Relaxed structures from a DFT study of these cases:
- an O vacancy with 2 N in place of 2 O beside it near the interface of amorphous Al2O3 on amorphous InGaZnO4
- an O vacancy near the interface of amorphous Al2O3 on amorphous InGaZnO4

They can include metastable forms and reference structures, such as a clean host or a free molecule. Learned potentials proposed many of the starting structures, and made any amorphous part.

A periodic cell (Al52Ga20In20N2O155Zn20), relaxed in r2SCAN:
269
Lattice="11 0 0 0 11 0 0 0 25.6374" pbc="T T T"
O 7.579 9.48 0.223
O 0.286 9.917 0.241
Ga 8.3 3.746 0.31
In 2.574 3.943 0.509
Zn 6.94 0.248 0.677
Zn 3.556 0.538 0.69
O 5.708 7.186 0.655
Ga 5.696 5.3 1.074
O 8.978 5.325 1.071
In 3.582 7.515 1.084
O 1.396 7.721 1.126
In 9.419 9.089 1.051
O 5.855 3.227 1.175
In 10.961 6.139 1.16
O 3.844 5.384 1.322
O 9.085 2.66 1.608
Zn 10.99 2.888 1.646
O 3.358 9.811 1.607
O 0.411 0.966 1.744
O 3.085 2.194 1.655
Zn 1.48 9.644 1.843
O 0.94 4.467 2.173
O 5.839 0.285 2.349
O 9.655 7.527 2.517
O 8.816 10.588 2.474
Ga 5.813 2.113 2.572
O 6.408 5.553 2.858
Zn 8.454 5.802 2.925
Ga 10.391 0.287 3.102
O 4.311 7.693 3.09
Ga 2.849 2.007 3.455
Zn 8.877 2.861 3.516
O 0.424 9.715 3.501
In 4.277 9.874 3.513
O 1.085 6.71 3.677
O 7.174 2.094 3.828
O 4.605 2.675 3.883
Ga 10.751 7.956 3.948
Zn 4.994 4.688 3.961
Ga 1.345 4.871 3.972
In 7.398 10.918 4.137
O 2.893 0.344 4.187
O 9.389 4.555 4.222
O 1.629 3.008 4.349
Zn 2.896 7.112 4.283
In 6.054 7.319 4.291
O 6.052 9.38 4.445
O 10.123 1.455 4.495
O 3.22 5.181 4.577
O 7.953 6.907 5.008
O 2.994 8.819 5.148
Zn 1.596 10.124 5.084
Ga 5.74 2.421 5.489
O 6.186 4.236 5.513
O 8.795 10.064 5.483
Zn 0.153 2.946 5.665
O 10.681 8.11 5.736
O 6.58 0.875 5.931
O 0.864 4.931 5.902
In 8.356 5.015 5.938
O 5.077 6.816 6.114
In 2.802 4.083 6.405
In 9.829 0.508 6.505
O 4.141 2.363 6.55
In 8.727 8.248 6.599
Zn 0.349 6.582 6.768
O 0.883 10.729 6.795
O 9.784 2.583 7.043
In 3.881 8.26 6.971
Zn 2.728 0.92 7.088
O 1.519 2.551 7.166
Zn 5.719 5.341 7.275
O 4.2 10.389 7.319
O 9.443 6.314 7.395
O 1.786 7.684 7.643
O 7.514 4.38 7.723
In 6.364 10.827 7.684
O 7.126 8.854 7.84
O 8.456 0.404 8.144
O 4.057 4.508 8.088
Ga 0.943 9.348 8.101
In 8.126 2.53 8.495
Ga 4.391 2.652 8.496
O 6.092 1.886 8.573
O 10.166 9.045 8.648
In 0.268 3.008 8.799
Zn 8.559 5.481 9.003
O 4.367 8.289 9.028
O 3.277 1.218 9.058
O 6.057 6.001 9.179
Ga 3.877 10.201 9.209
O 10.938 1.132 9.64
In 6.383 8.033 9.603
N 2.07 9.662 9.618
O 9.464 3.793 9.653
Zn 2.247 7.652 9.698
O 1.708 3.885 9.994
O 5.616 10.491 9.954
In 9.341 10.916 10.006
Ga 4.683 5.179 10.062
Ga 10.004 7.885 10.139
Zn 1.632 0.424 10.18
O 8.344 7.022 10.227
O 4.583 3.316 10.37
O 0.467 6.858 10.407
Zn 6.028 1.492 10.527
O 8.02 1.512 10.575
O 3.274 6.305 10.615
Ga 2.889 2.98 11.155
O 9.667 9.336 11.306
In 1.156 5.256 11.591
O 2.219 1.383 11.716
In 9.216 2.794 11.706
O 5.522 5.756 11.904
Zn 7.584 6.195 11.945
Ga 4.337 7.195 11.919
O 5.853 8.429 11.861
Zn 5.526 10.327 12.105
O 5.234 1.185 12.254
O 0.015 3.54 12.284
O 8.179 4.474 12.417
O 2.828 4.22 12.509
O 10.104 0.999 12.751
Ga 0.916 1.299 12.992
Ga 9.703 8.929 13.104
O 8.238 7.702 13.2
N 3.349 7.721 13.3
Zn 4.397 4.753 13.366
O 0.428 8.272 13.467
Ga 2.168 9.092 13.468
O 0.458 5.588 13.592
Ga 5.941 1.973 13.715
O 7.787 2.126 13.779
Ga 6.633 8.364 13.778
O 1.542 10.763 13.892
O 5.893 3.78 14.022
O 6.332 10.152 14.033
Al 0.056 3.95 14.084
Al 7.764 4.011 14.066
O 0.968 2.452 14.373
Al 0.56 6.933 14.636
O 9.442 9.917 14.604
In 9.324 1.045 14.796
O 9.427 3.746 14.86
O 7.457 5.553 15.03
O 4.125 5.706 15.216
Al 3.637 7.539 15.232
O 5.724 7.591 15.238
O 3.002 9.228 15.275
O 5.322 1.407 15.398
O 1.978 6.747 15.614
O 10.179 7.219 15.671
Al 1.885 10.482 15.684
Al 6.21 10.889 15.654
O 3.083 3.4 15.822
Al 5.806 5.679 15.801
O 0.672 4.269 16.037
Al 2.461 5.053 16.036
Al 1.409 2.528 16.107
Al 8.6 6.482 16.082
Al 9.797 8.973 16.076
O 7.834 0.287 16.239
O 2.255 1.013 16.345
Al 4.589 2.732 16.421
O 8.153 8.245 16.364
O 0.405 9.728 16.406
O 10.528 1.864 16.509
Al 9.784 3.549 16.681
O 5.712 4.104 16.767
O 5.516 9.737 16.781
Al 6.484 8.203 16.95
O 8.038 2.796 17.244
O 8.908 5.123 17.198
O 3.965 7.642 17.288
O 6.654 6.371 17.356
Al 7.25 4.319 17.625
Al 7.876 1.139 17.786
O 2.503 5.229 17.814
Al 4.156 9.306 17.821
O 2.705 10.186 17.78
O 4.283 1.94 17.953
O 1.532 2.598 18.073
Al 0.964 9.595 18.112
Al 2.623 1.061 18.184
Al 2.734 6.878 18.332
O 10.302 3.514 18.499
O 1.358 7.94 18.531
Al 1.156 4.318 18.641
O 10.176 9.097 18.596
O 6.461 0.52 18.651
Al 10.864 1.795 18.651
O 6.728 8.484 18.721
O 9.296 0.824 18.781
O 0.838 0.223 18.855
O 0.109 5.745 18.894
Al 9.448 5.04 19.215
Al 7.194 6.775 19.155
O 7.449 4.736 19.336
O 8.932 6.825 19.324
Al 10.685 7.436 19.275
Al 5.106 1.509 19.49
O 4.539 9.344 19.625
Al 9.465 10.312 19.677
Al 6.363 9.961 19.793
O 3.317 0.906 19.925
O 3.445 6.741 19.948
O 1.882 4.253 20.342
O 5.933 6.383 20.351
O 0.432 1.936 20.463
O 5.983 2.797 20.464
O 7.973 10.167 20.517
Al 0.956 0.217 20.737
Al 4.834 7.767 20.735
Al 6.144 4.62 20.794
O 2.042 9.761 20.85
O 5.556 0.346 20.888
O 9.763 4.708 20.947
O 0.1 7.477 21.003
Al 3.739 10.464 20.953
Al 2.947 5.482 21.07
O 10.423 10.393 21.109
Al 1.302 3.012 21.48
O 6.188 8.77 21.466
O 4.372 4.573 21.642
Al 6.592 1.652 21.827
Al 0.051 5.785 21.819
Al 1.652 8.179 21.777
O 3.606 8.256 22.005
Al 7.578 9.61 22.144
O 1.822 6.29 22.164
O 8.259 2.338 22.254
O 7.183 4.856 22.303
Al 8.865 4.192 22.393
O 2.688 2.464 22.511
O 0.996 0.476 22.551
O 0.445 3.992 22.64
O 3.858 10.93 22.768
Al 4.14 3.373 22.927
Al 10.599 10.247 22.889
O 6.979 0.1 23.012
O 9.051 9.078 23
O 5.606 2.398 23.133
O 9.78 5.942 23.094
Al 2.468 0.861 23.318
O 0.761 8.862 23.28
O 5.021 6.44 23.6
Al 4.146 7.914 23.631
Al 6.575 5.761 23.71
Al 5.342 10.83 23.748
Al 9.277 7.463 23.77
Al 8.707 1.725 23.875
O 9.995 0.531 24.201
O 9.317 3.54 24.201
O 7.577 7.165 24.197
Al 0.104 3.94 24.334
O 5.363 9.124 24.253
O 4.059 3.479 24.695
O 2.835 8.056 24.768
O 2.153 0.54 24.98
Al 5.714 2.648 25.025
Al 1.05 8.399 25.015
O 6.693 4.606 25.093
O 5.197 0.812 25.235
O 7.504 1.955 25.181
O 1.005 5.154 25.211
O 10.271 7.667 25.23
Al 6.561 8.224 25.205
O 0.585 2.58 25.347
Al 0.447 0.748 25.513

A periodic cell (Al52Ga20In20N2O155Zn20, charge +1, net moment 1 μB), relaxed in r2SCAN:
269
Lattice="11 0 0 0 11 0 0 0 25.6374" pbc="T T T"
O 7.552 9.493 0.222
O 0.263 9.929 0.233
Ga 8.277 3.738 0.311
In 2.542 3.923 0.552
Zn 6.936 0.27 0.706
Zn 3.559 0.504 0.727
O 5.673 7.189 0.7
O 8.949 5.33 1.028
In 9.397 9.098 1.031
Ga 5.645 5.292 1.141
In 10.942 6.129 1.123
O 1.36 7.739 1.142
O 5.84 3.241 1.208
In 3.548 7.528 1.158
O 3.795 5.394 1.354
O 9.057 2.662 1.618
O 3.137 2.152 1.725
Zn 10.964 2.873 1.719
O 0.39 0.949 1.767
O 3.305 9.849 1.758
Zn 1.423 9.668 1.856
O 0.936 4.476 2.123
O 5.804 0.275 2.352
O 8.788 10.6 2.439
O 9.596 7.513 2.48
Ga 5.667 2.099 2.58
O 6.344 5.565 2.939
Zn 8.392 5.778 2.865
Ga 10.36 0.278 3.131
O 4.268 7.703 3.187
Ga 2.831 1.991 3.529
Zn 8.765 2.836 3.514
O 0.373 9.692 3.506
O 1.056 6.661 3.64
In 4.111 9.852 3.719
O 7.057 2.036 3.853
Ga 10.716 7.9 3.878
O 4.566 2.685 3.958
Ga 1.3 4.804 3.96
O 9.296 4.552 4.141
In 7.364 10.857 4.072
O 1.418 2.914 4.166
Zn 4.97 4.664 4.152
Zn 2.836 7.064 4.31
In 6.078 7.346 4.337
O 2.834 0.401 4.495
O 9.979 1.471 4.475
O 5.963 9.423 4.538
O 3.144 5.143 4.694
O 8.008 6.961 5.032
O 2.895 8.736 5.298
Zn 1.256 9.724 5.336
O 8.842 9.959 5.351
Ga 5.91 2.334 5.519
O 6.287 4.17 5.583
Zn 0.214 2.875 5.69
O 10.86 8.149 5.69
O 0.673 4.887 5.803
In 8.428 5.054 5.917
O 7.063 0.947 6.106
O 5.165 6.693 6.154
In 9.487 0.579 6.417
Zn 2.708 1.062 6.459
O 4.366 2.077 6.55
In 8.869 8.262 6.606
In 2.62 4.64 6.74
Zn 0.398 6.596 6.744
O 0.718 10.949 6.72
In 3.922 8.054 7.048
O 9.903 2.515 7.131
O 1.718 2.712 7.12
Zn 5.829 5.171 7.311
O 4.509 10.044 7.335
O 9.548 6.327 7.368
O 2.239 6.715 7.523
O 7.708 4.396 7.759
O 7.248 8.824 7.803
In 6.489 10.815 7.795
O 4.133 4.342 8.126
O 8.573 0.374 8.39
Ga 4.363 2.462 8.402
Ga 0.634 10.095 8.361
In 8.151 2.522 8.536
O 10.222 8.903 8.485
O 6.135 1.891 8.607
In 0.41 2.708 8.773
O 3.291 1.032 9
Zn 8.896 5.391 8.994
Ga 3.978 10.129 9.122
O 6.003 5.879 9.165
N 2.13 9.459 9.328
Zn 2.014 7.452 9.423
O 4.524 8.172 9.423
O 0.198 0.668 9.477
In 6.592 7.856 9.457
O 9.665 3.668 9.675
O 1.72 3.696 10.029
Ga 4.578 5.101 10.018
Ga 9.998 7.887 10.026
O 5.636 10.55 9.958
O 8.393 6.923 10.193
Zn 1.991 0.177 10.336
O 0.354 6.705 10.268
In 9.355 0.144 10.419
O 4.577 3.246 10.413
Zn 5.97 1.513 10.559
O 7.949 1.703 10.649
O 3.08 6.206 10.576
Ga 2.949 2.919 11.237
Ga 4.317 7.533 11.299
O 9.701 9.276 11.251
In 1.163 5.17 11.509
In 9.173 2.975 11.72
O 2.242 1.324 11.778
O 5.348 5.948 11.811
Zn 7.449 6.308 11.955
O 5.974 8.451 11.96
N 3.412 9.106 11.957
Zn 5.134 10.28 12.021
O 5.209 1.177 12.296
O 0.059 3.435 12.348
O 10.07 0.908 12.373
O 8.182 4.629 12.45
O 2.804 4.166 12.587
Ga 0.806 1.341 12.902
Ga 9.715 8.898 13.056
Zn 4.471 4.815 13.206
Ga 2.082 9.285 13.227
O 8.265 7.722 13.262
O 0.507 8.26 13.327
O 0.385 5.598 13.474
Ga 6.016 1.94 13.699
O 7.889 2.175 13.78
Ga 6.641 8.477 13.752
O 5.919 3.78 13.93
O 1.422 10.827 13.917
Al 0.019 3.981 14.125
Al 7.748 4.079 14.071
O 6.361 10.232 14.096
O 0.555 2.256 14.446
Al 0.57 6.937 14.52
O 9.522 9.96 14.541
In 9.391 1.069 14.823
O 9.384 3.87 14.927
O 3.041 9.116 14.899
O 7.421 5.619 15.014
O 4.138 5.768 15.158
O 5.683 7.66 15.247
O 5.4 1.457 15.415
O 2.022 6.76 15.439
Al 3.684 7.55 15.495
O 10.211 7.238 15.571
Al 1.958 10.428 15.636
O 3.083 3.378 15.736
Al 6.248 10.925 15.699
O 0.76 4.296 15.848
Al 5.804 5.743 15.791
Al 2.476 5.042 15.942
Al 8.647 6.489 16.001
Al 9.828 8.986 16.017
Al 1.37 2.527 16.074
O 7.891 0.304 16.274
O 2.222 1.012 16.285
O 8.198 8.242 16.346
O 0.459 9.67 16.349
Al 4.598 2.76 16.38
O 10.456 1.911 16.616
Al 9.634 3.544 16.742
O 5.686 4.159 16.726
O 5.51 9.749 16.795
Al 6.541 8.246 16.953
O 8.86 5.178 17.203
O 7.967 2.843 17.304
O 3.882 7.687 17.31
O 6.582 6.419 17.377
Al 7.185 4.396 17.65
O 2.724 10.149 17.588
O 2.456 5.272 17.731
Al 7.879 1.164 17.823
O 4.277 1.974 17.914
Al 4.192 9.337 17.893
O 1.526 2.646 18.012
Al 2.614 1.091 18.125
Al 0.958 9.615 18.07
Al 2.681 6.877 18.38
O 10.295 3.572 18.496
O 1.35 7.981 18.546
O 6.449 0.533 18.648
Al 10.86 1.823 18.621
Al 1.143 4.35 18.638
O 10.178 9.144 18.579
O 6.73 8.529 18.726
O 0.894 0.249 18.795
O 9.297 0.857 18.819
O 0.103 5.794 18.877
Al 9.436 5.093 19.23
Al 7.176 6.812 19.181
O 8.919 6.873 19.341
Al 10.67 7.482 19.29
O 7.425 4.796 19.352
Al 5.097 1.541 19.469
O 4.522 9.357 19.655
Al 9.453 10.331 19.69
Al 6.36 9.988 19.83
O 3.325 0.899 19.855
O 3.429 6.743 19.96
O 1.875 4.272 20.327
O 0.455 1.949 20.418
O 5.914 6.42 20.377
O 5.964 2.829 20.455
O 7.97 10.197 20.542
Al 0.968 0.233 20.72
Al 6.121 4.65 20.824
Al 4.815 7.783 20.789
O 2.058 9.786 20.847
O 5.536 0.381 20.883
O 9.753 4.736 20.946
O 0.098 7.504 21.01
Al 3.742 10.516 20.966
Al 2.927 5.493 21.098
O 10.442 10.401 21.096
Al 1.288 3.024 21.475
O 6.173 8.811 21.471
O 4.355 4.595 21.663
Al 6.569 1.686 21.84
Al 0.032 5.809 21.838
Al 1.646 8.204 21.794
O 3.582 8.25 22.04
O 1.798 6.3 22.179
Al 7.567 9.636 22.173
O 8.24 2.359 22.253
O 7.168 4.878 22.319
Al 8.856 4.219 22.406
O 0.997 0.511 22.534
O 2.679 2.482 22.503
O 0.419 3.993 22.635
O 3.852 10.957 22.774
Al 10.602 10.273 22.89
O 6.953 0.124 23.02
Al 4.117 3.398 22.957
O 9.046 9.094 23.002
O 5.588 2.434 23.144
O 9.745 5.96 23.089
Al 2.458 0.884 23.337
O 0.77 8.895 23.285
O 5.003 6.452 23.615
Al 6.554 5.765 23.744
Al 4.122 7.92 23.675
Al 9.245 7.476 23.779
Al 5.328 10.842 23.775
Al 8.693 1.742 23.875
O 9.99 0.552 24.19
O 9.312 3.545 24.201
O 7.551 7.176 24.223
Al 0.102 3.927 24.341
O 5.343 9.133 24.271
O 4.023 3.475 24.724
O 2.828 8.091 24.821
O 2.15 0.543 24.999
Al 5.697 2.674 25.047
Al 1.038 8.417 25.026
O 6.651 4.599 25.111
O 7.487 1.969 25.183
O 1 5.162 25.181
O 10.262 7.679 25.218
Al 6.528 8.226 25.241
O 5.179 0.83 25.251
O 0.586 2.585 25.378
Al 0.438 0.759 25.535

A periodic cell (Al52Ga20In20N2O155Zn20, charge +1, net moment 1 μB), relaxed in r2SCAN:
269
Lattice="11 0 0 0 11 0 0 0 25.6374" pbc="T T T"
O 7.576 9.484 0.223
O 0.279 9.916 0.238
Ga 8.295 3.748 0.307
In 2.573 3.944 0.512
O 5.695 7.187 0.644
Zn 6.941 0.253 0.677
Zn 3.547 0.539 0.683
Ga 5.692 5.304 1.071
O 8.974 5.326 1.069
In 3.574 7.517 1.089
O 1.39 7.723 1.126
In 9.415 9.089 1.05
O 5.853 3.23 1.173
In 10.957 6.137 1.152
O 3.84 5.385 1.33
O 9.081 2.661 1.605
Zn 10.986 2.888 1.639
O 3.351 9.819 1.615
O 0.41 0.966 1.742
O 3.083 2.191 1.658
Zn 1.473 9.648 1.838
O 0.936 4.465 2.174
O 5.842 0.287 2.357
O 9.653 7.529 2.516
O 8.813 10.593 2.472
Ga 5.807 2.117 2.569
O 6.406 5.563 2.856
Zn 8.452 5.806 2.921
Ga 10.388 0.291 3.099
O 4.307 7.703 3.095
Ga 2.848 2.004 3.457
Zn 8.871 2.868 3.508
O 0.423 9.721 3.503
In 4.272 9.882 3.519
O 1.088 6.715 3.679
O 7.167 2.106 3.83
O 4.603 2.681 3.885
Zn 4.992 4.693 3.948
Ga 10.755 7.961 3.941
Ga 1.347 4.878 3.967
In 7.391 10.922 4.127
O 2.895 0.351 4.217
O 9.393 4.556 4.223
Zn 2.893 7.121 4.287
In 6.047 7.325 4.292
O 1.647 3.02 4.365
O 10.129 1.465 4.494
O 6.045 9.387 4.46
O 3.225 5.193 4.58
O 7.949 6.908 5.002
Zn 1.586 10.12 5.089
O 2.99 8.82 5.166
Ga 5.75 2.43 5.477
O 6.185 4.247 5.515
O 8.797 10.072 5.469
Zn 0.149 2.956 5.658
O 10.688 8.119 5.733
O 6.593 0.888 5.934
O 0.864 4.937 5.905
In 8.361 5.02 5.936
O 5.087 6.829 6.133
In 2.801 4.07 6.381
In 9.827 0.515 6.491
O 4.153 2.368 6.558
In 8.726 8.25 6.564
Zn 0.355 6.591 6.762
O 0.884 10.732 6.81
In 3.88 8.263 6.983
Zn 2.736 0.915 7.074
O 9.793 2.588 7.051
O 1.527 2.548 7.167
Zn 5.729 5.336 7.257
O 4.213 10.384 7.338
O 9.445 6.331 7.396
O 7.524 4.39 7.728
O 1.782 7.693 7.669
In 6.373 10.838 7.677
O 7.141 8.867 7.818
O 8.463 0.414 8.14
O 4.048 4.511 8.094
Ga 0.948 9.365 8.122
In 8.131 2.538 8.497
Ga 4.384 2.64 8.496
O 6.092 1.895 8.586
O 10.174 9.069 8.688
In 0.27 3.002 8.788
Zn 8.587 5.483 9
O 3.28 1.208 9.059
O 4.377 8.287 9.055
O 6.038 5.995 9.184
Ga 3.89 10.204 9.227
In 6.404 8.022 9.552
N 2.081 9.666 9.648
O 10.944 1.151 9.683
O 9.474 3.799 9.666
Zn 2.22 7.657 9.712
O 1.695 3.897 10.003
Ga 4.609 5.174 9.963
O 5.636 10.486 9.973
In 9.354 10.908 9.992
Zn 1.648 0.441 10.186
O 8.33 7.03 10.23
Ga 9.992 7.899 10.163
O 4.557 3.333 10.376
O 0.453 6.865 10.44
Zn 6.035 1.509 10.527
O 8.025 1.501 10.573
O 3.275 6.326 10.636
Ga 2.877 3.007 11.18
O 9.666 9.346 11.334
In 1.064 5.217 11.586
O 2.23 1.4 11.732
In 9.209 2.768 11.715
O 5.548 5.769 11.948
Ga 4.406 7.2 11.853
O 5.816 8.465 11.943
Zn 7.588 6.187 11.954
Zn 5.581 10.373 12.103
O 5.245 1.219 12.258
O 0.014 3.491 12.312
O 8.205 4.473 12.425
O 2.8 4.268 12.525
O 10.1 0.967 12.77
Ga 0.906 1.309 12.987
Ga 9.682 8.957 13.134
N 3.321 7.73 13.249
O 8.245 7.71 13.205
Zn 4.42 4.732 13.331
O 0.404 8.23 13.483
Ga 2.055 9.089 13.481
O 0.385 5.584 13.59
Ga 5.956 1.981 13.73
O 7.798 2.127 13.78
Ga 6.662 8.38 13.808
O 1.557 10.774 13.902
O 5.905 3.793 14.046
O 6.362 10.17 14.042
Al 0.053 3.935 14.116
Al 7.783 4.014 14.07
O 0.961 2.433 14.388
Al 0.498 6.896 14.675
O 9.477 9.905 14.663
In 9.335 1.035 14.811
O 9.425 3.723 14.885
O 7.471 5.565 15.02
O 4.125 5.703 15.221
O 5.689 7.593 15.216
O 3.082 9.216 15.159
Al 3.656 7.513 15.329
O 5.33 1.406 15.403
O 1.982 6.747 15.555
Al 1.972 10.474 15.702
Al 6.222 10.893 15.666
O 3.094 3.398 15.815
Al 5.818 5.644 15.776
O 10.176 7.209 15.756
O 0.691 4.28 16.007
Al 2.464 5.044 16.023
Al 1.421 2.529 16.109
Al 8.575 6.484 16.121
Al 9.816 8.976 16.169
O 7.842 0.285 16.251
O 2.29 1.026 16.335
O 8.134 8.256 16.342
Al 4.592 2.727 16.423
O 0.483 9.69 16.367
O 10.539 1.859 16.529
Al 9.757 3.525 16.701
O 5.718 4.096 16.767
O 5.511 9.726 16.77
Al 6.485 8.202 16.945
O 8.891 5.102 17.209
O 8.034 2.779 17.267
O 6.655 6.375 17.332
O 3.932 7.649 17.277
Al 7.242 4.297 17.643
O 2.731 10.167 17.696
Al 7.875 1.122 17.803
O 2.492 5.239 17.798
Al 4.185 9.301 17.853
O 4.295 1.944 17.957
O 1.543 2.603 18.061
Al 0.992 9.593 18.08
Al 2.637 1.069 18.177
Al 2.724 6.872 18.354
O 10.308 3.51 18.5
O 1.357 7.947 18.536
O 10.152 9.097 18.484
Al 10.873 1.785 18.634
Al 1.153 4.317 18.639
O 6.456 0.499 18.651
O 6.707 8.475 18.716
O 0.868 0.212 18.823
O 9.308 0.808 18.775
O 0.104 5.747 18.867
Al 9.445 5.042 19.206
Al 7.183 6.766 19.156
Al 10.68 7.432 19.249
O 7.439 4.745 19.34
O 8.926 6.835 19.295
Al 5.111 1.501 19.495
O 4.532 9.334 19.634
Al 9.465 10.286 19.65
Al 6.362 9.949 19.808
O 3.324 0.884 19.907
O 3.443 6.733 19.955
O 1.871 4.253 20.337
O 0.442 1.92 20.439
O 5.926 6.379 20.353
O 5.987 2.791 20.461
O 7.983 10.145 20.506
Al 0.966 0.203 20.717
Al 6.135 4.614 20.804
Al 4.833 7.756 20.757
O 2.049 9.752 20.834
O 5.557 0.339 20.89
O 9.756 4.718 20.935
O 0.096 7.479 20.976
Al 3.741 10.456 20.964
Al 2.938 5.473 21.078
O 10.442 10.354 21.069
Al 1.288 3.004 21.473
O 6.19 8.771 21.459
O 4.364 4.562 21.64
Al 6.595 1.652 21.832
Al 0.041 5.79 21.81
Al 1.646 8.178 21.771
O 3.602 8.26 22.008
Al 7.58 9.608 22.145
O 1.809 6.291 22.157
O 8.261 2.339 22.251
O 7.18 4.854 22.303
Al 8.866 4.197 22.392
O 0.991 0.469 22.528
O 2.678 2.461 22.503
O 0.426 3.985 22.629
O 3.854 10.933 22.767
Al 4.131 3.365 22.929
Al 10.598 10.241 22.869
O 6.977 0.099 23.007
O 9.055 9.078 22.99
O 5.6 2.393 23.131
O 9.773 5.947 23.083
Al 2.456 0.858 23.312
O 0.759 8.859 23.27
O 5.017 6.443 23.575
Al 4.141 7.916 23.637
Al 6.571 5.764 23.709
Al 5.34 10.835 23.75
Al 9.272 7.465 23.769
Al 8.71 1.729 23.874
O 9.996 0.53 24.185
O 9.314 3.544 24.2
O 7.571 7.171 24.192
O 5.361 9.127 24.248
Al 0.103 3.936 24.33
O 4.053 3.476 24.695
O 2.83 8.058 24.77
O 2.144 0.535 24.972
Al 5.711 2.649 25.025
Al 1.045 8.399 25.011
O 6.686 4.609 25.091
O 5.195 0.814 25.238
O 7.502 1.956 25.177
O 1.005 5.149 25.206
O 10.268 7.667 25.226
Al 6.557 8.23 25.205
O 0.581 2.576 25.343
Al 0.439 0.745 25.508
